Relaxed structures: amorphous Fe69B22Zr9

A learned potential made each cell by melting and quenching, and DFT then relaxed it at 0 K.

A cell of the glass, with its volume free (22 B, 69 Fe and 9 Zr atoms), relaxed in r2SCAN:
100
Lattice="10.428 0 0 0 10.428 0 0 0 10.428" pbc="T T T"
Fe 8.513 3.024 0.027
Fe 4.986 8.772 0.033
B 1.985 0.814 0.093
Zr 4.107 2.578 0.052
Fe 6.384 4.032 0.298
Fe 8.247 5.616 0.385
B 5.54 0.506 0.559
Fe 0.028 4.414 0.877
B 1.547 7.982 0.882
Fe 3.573 0.04 0.997
Fe 4.207 5.198 1.006
B 2.241 4.031 1.099
B 4.991 7.158 1.285
B 9.596 10.03 1.255
Fe 6.963 1.774 1.517
B 6.275 5.751 1.523
Fe 7.001 7.69 1.56
Fe 1.217 9.972 1.63
Fe 2.041 1.915 1.782
Fe 1.8 6.019 1.847
Zr 9.698 7.593 1.774
Fe 9.644 1.588 2.144
Fe 3.256 8.124 2.089
Fe 5.396 9.456 2.246
Fe 4.677 1.634 2.444
Fe 8.396 3.974 2.41
Fe 7.91 10.091 2.53
Fe 5.889 3.912 2.793
Fe 0.967 3.676 2.867
Fe 3.445 3.899 2.864
B 9.967 9.902 2.951
Fe 5.022 6.323 3.24
Fe 7.567 6.204 3.269
B 7.899 1.884 3.362
Fe 3.111 0.197 3.507
B 6.722 8.391 3.474
B 2.569 2.297 3.767
Fe 10.256 5.552 3.794
Fe 0.846 1.205 3.952
Fe 2.675 6 4.125
Fe 8.681 8.367 4.064
Zr 1.263 8.545 4.137
Fe 9.522 3.004 4.267
Fe 4.142 8.636 4.351
Zr 6.147 0.33 4.466
B 4.567 4.562 4.469
B 8.438 4.695 4.556
Fe 4.382 2.499 4.733
Zr 9.068 0.418 5.1
Fe 1.551 3.841 5.099
Fe 6.541 5.214 5.243
Fe 6.089 7.557 5.252
B 3.868 0.189 5.393
Fe 7.346 2.869 5.395
B 4.509 6.006 5.384
Fe 8.764 6.523 5.541
B 0.201 2.353 5.842
Fe 2.399 1.635 5.853
Fe 0.784 6.308 5.948
Fe 3.154 7.41 6.2
Fe 7.842 8.756 6.258
Fe 9.731 4.392 6.378
Fe 0.035 8.526 6.413
Fe 5.048 3.936 6.525
Fe 5.079 9.357 6.543
Fe 2.829 5.084 6.807
B 7.201 6.77 6.803
Fe 2.541 9.686 6.757
Fe 0.496 0.635 6.912
Fe 4.82 1.384 6.85
Fe 7.065 0.373 7.33
Fe 8.83 2.204 7.344
B 6.612 2.419 7.31
Fe 5.246 6.397 7.258
Fe 0.992 3.085 7.628
B 0.769 5.347 7.823
Fe 3.308 2.984 7.944
Fe 9.125 9.85 7.946
Zr 7.331 4.584 8.073
Fe 1.608 7.375 8.068
Fe 6.49 8.325 8.145
B 0.877 9.463 8.193
B 3.385 6.355 8.288
B 5.421 3.009 8.41
Zr 9.147 7.098 8.355
Fe 4.067 8.264 8.37
Fe 2.367 0.89 8.505
Fe 4.863 0.127 8.907
Fe 9.885 4.346 9.011
Fe 4.626 4.874 8.965
Fe 6.749 1.734 9.373
Fe 2.188 4.866 9.434
Zr 10.067 1.065 9.677
Fe 2.355 9.238 9.758
Fe 6.079 6.615 9.92
Fe 1.401 2.766 10.009
Fe 10.417 8.877 10.024
Fe 0.614 6.514 10.107
Fe 3.252 7.014 10.293
Zr 7.572 9.621 10.288

A cell of the glass, with its volume free (22 B, 69 Fe and 9 Zr atoms), relaxed in r2SCAN:
100
Lattice="10.4415 0 0 0 10.4415 0 0 0 10.4415" pbc="T T T"
Fe 6.813 1.747 0.001
B 4.834 0.904 0.052
Fe 9.354 1.164 0.111
Fe 6.657 4.498 0.332
Fe 8.777 6.805 0.518
Fe 3.963 7.631 0.476
Fe 9.778 9.208 0.455
Fe 5.909 9.603 0.521
Fe 0.347 3.275 0.552
B 1.525 5.196 0.627
B 7.846 10.381 0.628
Fe 6.359 7.063 0.679
B 3.611 1.8 0.992
Fe 0.898 7.183 1.077
Fe 1.229 0.864 1.219
B 7.88 8.724 1.202
Fe 4.596 5.186 1.295
Fe 3.608 10.209 1.317
Fe 2.582 3.533 1.457
Fe 8.057 2.815 1.746
Fe 5.328 2.949 1.939
B 9.917 1.804 2.02
B 4.878 8.817 2.194
Fe 2.668 5.935 2.323
Zr 10.249 5.062 2.409
B 0.952 2.616 2.473
B 4.773 7.015 2.48
Fe 9.015 10.331 2.511
Zr 6.329 0.581 2.606
Fe 0.676 9.14 2.566
Fe 9.11 7.748 2.762
Fe 6.738 8.225 2.779
Fe 2.919 8.264 2.778
Fe 3.015 1.729 2.933
Zr 6.95 5.48 2.864
B 2.283 10.284 2.877
Fe 3.917 3.906 3.647
Fe 0.626 0.92 3.744
Fe 9.411 2.98 3.742
Fe 1.013 7.106 3.876
Fe 4.139 10.368 3.908
B 4.809 2.061 4.01
Fe 6.776 3.045 4.006
Fe 1.589 3.275 4.228
B 2.331 5.374 4.248
Fe 4.923 8.263 4.337
Fe 4.502 6.001 4.388
B 9.553 6.477 4.42
Fe 8.495 0.994 4.648
Fe 7.066 9.39 4.813
Fe 2.044 9.579 4.83
Fe 7.68 7.076 4.992
Fe 8.406 4.755 5.17
Fe 0.487 5.026 5.26
B 6.324 5.322 5.266
Zr 9.878 9.073 5.326
Fe 5.899 1.001 5.364
Fe 3.177 1.795 5.459
Fe 5.21 3.256 5.865
Fe 2.991 4.473 5.939
Fe 10.02 2.859 6
Fe 0.938 0.927 6.129
Zr 2.534 7.155 6.24
Fe 7.569 2.437 6.339
B 1.601 3.035 6.34
Fe 5.783 7.508 6.325
B 6.931 4.433 6.614
Fe 9.627 6.445 6.559
B 9.26 1.033 6.681
Zr 4.18 9.831 6.673
Fe 5.013 5.361 6.932
Fe 7.361 10.416 6.989
Fe 8.104 8.242 7.091
Fe 8.952 4.328 7.551
Fe 1.186 4.855 7.579
Fe 3.408 2.929 7.727
B 3.199 5.343 7.935
B 6.146 8.776 8.02
Fe 1.676 10.056 7.981
Fe 4.408 7.375 8.234
Fe 9.676 10.24 8.269
Fe 5.548 1.135 8.377
Fe 6.381 3.535 8.372
Fe 8.181 1.729 8.466
Zr 0.497 2.351 8.549
Zr 7.282 6.262 8.537
B 2.659 8.364 8.515
Zr 0.074 7.781 8.656
Fe 4.187 9.611 9.303
Fe 4.723 5.292 9.37
Fe 7.79 9.052 9.417
Fe 2.355 6.488 9.495
Fe 2.819 1.175 9.557
Fe 2.453 4.087 9.598
B 5.706 8.143 9.567
Fe 10.396 5.283 9.653
B 0.664 0.12 9.773
Fe 8.629 3.64 9.909
Fe 4.633 2.987 10.057
Fe 1.933 9.08 10.414

A cell of the glass, with its volume free (22 B, 69 Fe and 9 Zr atoms), relaxed in r2SCAN:
100
Lattice="10.4263 0 0 0 10.4263 0 0 0 10.4263" pbc="T T T"
Fe 0.867 5.241 0.175
Fe 2.494 1.593 0.362
Fe 6.417 5.667 0.359
Fe 5.044 2.604 0.615
Fe 7.523 8.369 0.644
Fe 3.036 4.063 0.705
Fe 5.119 8.384 0.738
Zr 2.572 9.179 0.767
Zr 6.606 0.525 1.202
Fe 8.584 6.263 1.276
Fe 9.505 1.878 1.441
Fe 7.383 3.343 1.375
B 1.771 6.81 1.384
B 0.858 0.629 1.511
B 4.037 0.649 1.471
Fe 4.049 6.231 1.507
Fe 9.491 9.786 1.487
Fe 9.744 4.339 1.873
B 1.445 5.195 2.142
Fe 1.253 2.91 2.15
Fe 5.394 4.285 2.374
B 7.438 5.133 2.529
B 6.136 8.787 2.487
Fe 0.021 6.813 2.593
B 7.771 9.337 2.579
Fe 3.933 2.323 2.67
Fe 2.394 0.637 2.843
Fe 1.141 8.934 3.045
Fe 7.481 7.304 3.084
Fe 8.239 0.964 3.192
Fe 2.931 4.39 3.285
Fe 2.515 6.858 3.29
Fe 4.122 9.613 3.283
Fe 0.08 0.936 3.42
Fe 8.177 3.36 3.539
B 4.365 5.644 3.616
Fe 6.029 2.226 3.825
Fe 5.071 7.506 3.839
Fe 9.301 9.104 4.022
Fe 0.756 4.825 4.11
Fe 8.87 5.536 4.178
Fe 2.095 2.47 4.349
Fe 6.291 5.353 4.318
B 4.196 1.29 4.538
B 3.046 8.328 4.738
Zr 6.615 9.906 4.664
B 7.672 1.796 5.032
B 9.02 0.511 5.116
Fe 4.512 3.731 5.058
Fe 3.381 6.106 5.425
Zr 0.475 7.233 5.419
Zr 10.049 2.763 5.48
Zr 1.171 10.211 5.489
Fe 7.438 3.868 5.946
Zr 7.556 7.154 5.899
Fe 3.963 10.013 5.932
Fe 5.699 1.41 6.163
Fe 4.917 7.889 6.24
Fe 1.697 4.609 6.422
Fe 8.932 9.397 6.508
Zr 2.897 2.117 6.678
Fe 5.485 5.572 6.704
Fe 9.543 5.215 6.761
Fe 2.501 8.241 6.801
Fe 8.051 1.213 6.996
B 3.787 4.436 7.135
Fe 6.323 9.542 7.414
Fe 5.641 3.272 7.459
B 4.525 0.425 7.775
Fe 10.4 1.015 7.763
B 0.788 2.974 7.772
Fe 3.504 6.404 7.902
Fe 0.409 8.991 7.904
Fe 9.02 7.326 7.998
Fe 8.959 3.235 8.125
Fe 0.968 6.462 8.12
Fe 7.336 5.317 8.152
B 0.344 4.52 8.402
Fe 2.48 10.357 8.402
Fe 6.351 1.086 8.741
Fe 2.368 4.155 8.74
Fe 6.29 7.441 8.744
Fe 4.209 8.639 8.682
B 1.706 1.839 8.824
B 2.103 8.208 8.845
Fe 3.973 2.312 8.954
Fe 8.39 9.555 8.979
Fe 4.741 4.801 9.257
Fe 6.832 3.314 9.525
Fe 9.201 5.168 9.598
B 6.254 9.41 9.614
Fe 8.598 1.379 9.686
B 7.975 6.797 9.755
Fe 4.518 0.198 9.949
B 4.719 6.772 9.898
Fe 0.369 0.283 9.954
Fe 0.379 2.944 9.987
Fe 2.703 6.622 10.02
Zr 10.346 7.808 10.305
B 8.844 3.308 10.409

A cell of the glass, with its volume free (22 B, 69 Fe and 9 Zr atoms), relaxed in r2SCAN:
100
Lattice="10.4424 0 0 0 10.4424 0 0 0 10.4424" pbc="T T T"
Zr 9.694 5.493 0.232
Fe 9.094 2.777 0.437
Fe 9.116 8.084 0.432
Fe 4.459 1.724 0.495
Fe 5.544 4.215 0.528
B 7.591 4.083 0.635
Fe 3.667 5.731 0.578
Zr 8.299 0.113 0.741
Fe 6.172 8.345 1.042
Fe 2.655 0.239 1.097
Fe 7.248 6.187 1.416
Fe 0.267 1.219 1.49
B 5.21 6.29 1.623
Fe 1.726 5.896 1.726
Fe 0.622 3.625 1.806
Fe 3.199 3.654 1.899
B 0.241 7.272 1.897
Fe 0.343 9.315 1.884
Fe 5.659 0.219 1.96
Fe 7.074 2.338 2.046
Zr 3.401 8.341 2.005
B 2.034 2.006 2.111
B 5.07 2.577 2.335
B 9.01 6.974 2.262
B 9.201 2.311 2.426
Fe 8.501 4.271 2.63
Fe 7.767 8.631 2.664
Fe 5.853 4.549 3.006
Fe 3.694 1.099 3.127
Fe 5.694 7.413 3.222
B 1.675 4.719 3.292
Fe 10.27 5.699 3.27
Fe 3.695 5.653 3.427
Fe 1.364 0.547 3.457
Fe 9.389 0.552 3.478
B 4.242 3.262 3.718
Fe 1.718 7.132 3.776
Fe 7.73 6.362 3.893
Fe 7.097 0.141 3.97
Fe 2.259 3 4.138
Fe 10.417 2.972 4.101
B 3.874 7.648 4.241
Fe 4.954 9.636 4.323
Fe 5.738 2.023 4.394
Fe 8.096 2.432 4.418
Zr 9.735 8.537 4.376
Fe 6.81 4.466 5.22
Fe 9.304 4.786 5.215
Fe 7.099 8.498 5.22
Fe 1.338 5.145 5.258
Zr 2.343 9.385 5.258
Fe 5.465 6.716 5.486
Fe 0.197 1.027 5.615
Fe 3.564 1.542 5.575
Fe 2.971 6.855 5.846
Zr 4.003 4.331 5.986
Fe 0.406 7.141 6.204
Fe 8.125 0.097 6.322
Fe 8.066 6.53 6.365
Fe 1.288 3.204 6.472
Fe 9.246 2.774 6.659
Fe 5.319 10.37 6.675
B 8.739 8.416 6.766
B 4.209 8.58 6.847
B 7.985 4.425 6.884
Fe 0.118 9.542 7.064
Zr 6.414 2.392 7.168
Fe 6.456 8.263 7.548
Fe 9.819 5.199 7.595
Fe 2.99 10.37 7.563
Fe 4.362 6.762 7.7
Fe 6.286 5.33 7.756
Fe 1.864 5.614 7.78
Fe 2.213 8.082 7.875
Fe 1.177 1.453 8.021
Fe 3.527 2.267 7.964
B 2.099 3.586 8.378
Fe 9.006 1.2 8.47
Fe 10.283 7.458 8.527
Fe 8.658 9.238 8.644
Fe 4.007 4.681 8.699
Fe 6.72 0.097 8.778
B 4.959 1.154 8.896
Fe 0.109 3.402 8.918
Fe 8.134 3.898 8.863
Fe 7.972 6.867 8.973
B 5.029 2.972 9.26
B 3.152 6.691 9.305
B 3.123 0.796 9.487
Zr 4.39 9.155 9.485
B 6.969 8.593 9.637
Zr 0.921 9.857 9.687
Fe 5.585 6.665 9.824
B 10.404 1.593 9.933
B 7.113 5.292 9.927
Fe 6.782 2.213 9.977
Fe 1.79 4.752 10.066
B 3.628 3.574 10.327
Fe 1.914 2.286 10.363
Fe 1.528 7.374 10.415
